Relaxed crystal structures

AgCuGaAlTe4 (I-4), relaxed in HSE06:
{"group": "I-4", "cell": {"a": 6.209, "c": 12.123}, "sites": [["Ag", "2a", 0, 0, 0], ["Al", "2b", 0, 0, 0.5], ["Cu", "2c", 0, 0.5, 0.25], ["Ga", "2d", 0, 0.5, 0.75], ["Te", "8g", 0.2583, 0.2619, 0.1297]]}

AgCuBeSiTe4 (I-4), relaxed in HSE06:
{"group": "I-4", "cell": {"a": 6.1, "c": 11.441}, "sites": [["Ag", "2a", 0, 0, 0], ["Si", "2b", 0, 0, 0.5], ["Cu", "2c", 0, 0.5, 0.25], ["Be", "2d", 0, 0.5, 0.75], ["Te", "8g", 0.2775, 0.2561, 0.1344]]}

AgCuBeSiTe4 (I-4), relaxed in HSE06:
{"group": "I-4", "cell": {"a": 5.845, "c": 12.492}, "sites": [["Ag", "2a", 0, 0, 0], ["Cu", "2b", 0, 0, 0.5], ["Be", "2c", 0, 0.5, 0.25], ["Si", "2d", 0, 0.5, 0.75], ["Te", "8g", 0.2573, 0.2654, 0.1341]]}

AgCuMgSiTe4 (I-4), relaxed in HSE06:
{"group": "I-4", "cell": {"a": 6.246, "c": 12.141}, "sites": [["Ag", "2a", 0, 0, 0], ["Cu", "2b", 0, 0, 0.5], ["Mg", "2c", 0, 0.5, 0.25], ["Si", "2d", 0, 0.5, 0.75], ["Te", "8g", 0.283, 0.2413, 0.1249]]}

AgCuZnSiTe4 (I-4), relaxed in HSE06:
{"group": "I-4", "cell": {"a": 6.133, "c": 12.128}, "sites": [["Cu", "2a", 0, 0, 0], ["Si", "2b", 0, 0, 0.5], ["Ag", "2c", 0, 0.5, 0.25], ["Zn", "2d", 0, 0.5, 0.75], ["Te", "8g", 0.2645, 0.2498, 0.117]]}

AgZnAuSiTe4 (I-4), relaxed in r2SCAN:
{"group": "I-4", "cell": {"a": 6.288, "c": 11.953}, "sites": [["Ag", "2a", 0, 0, 0], ["Si", "2b", 0, 0, 0.5], ["Au", "2c", 0, 0.5, 0.25], ["Zn", "2d", 0, 0.5, 0.75], ["Te", "8g", 0.2723, 0.2613, 0.1239]]}

AgCuBeGeTe4 (I-4), relaxed in HSE06:
{"group": "I-4", "cell": {"a": 6.112, "c": 11.648}, "sites": [["Ag", "2a", 0, 0, 0], ["Ge", "2b", 0, 0, 0.5], ["Cu", "2c", 0, 0.5, 0.25], ["Be", "2d", 0, 0.5, 0.75], ["Te", "8g", 0.2714, 0.2504, 0.137]]}

AgCuZnSiTe4 (Pc), relaxed in HSE06:
{"group": "Pn", "cell": {"a": 8.722, "b": 7.362, "c": 7.096, "beta": 90.05}, "sites": [["Si", "2a", 0.125, 0.8215, 0], ["Ag", "2a", 0.1256, 0.1523, 0.5028], ["Zn", "2a", 0.371, 0.3247, 0.0026], ["Cu", "2a", 0.3776, 0.6703, 0.5062], ["Te", "2a", 0.1299, 0.8014, 0.3569], ["Te", "2a", 0.1191, 0.1497, 0.8953], ["Te", "2a", 0.389, 0.3387, 0.3793], ["Te", "2a", 0.3609, 0.6659, 0.8722]]}

AgCuZnSiTe4 (Pc), relaxed in HSE06:
{"group": "Pn", "cell": {"a": 8.527, "b": 7.515, "c": 7.116, "beta": 89.96}, "sites": [["Si", "2a", 0.125, 0.8337, 0], ["Zn", "2a", 0.1261, 0.1494, 0.4984], ["Ag", "2a", 0.3737, 0.3307, 0.0139], ["Cu", "2a", 0.3795, 0.6797, 0.507], ["Te", "2a", 0.1364, 0.8259, 0.3558], ["Te", "2a", 0.1166, 0.1466, 0.8753], ["Te", "2a", 0.3842, 0.3437, 0.4014], ["Te", "2a", 0.3668, 0.6785, 0.8715]]}
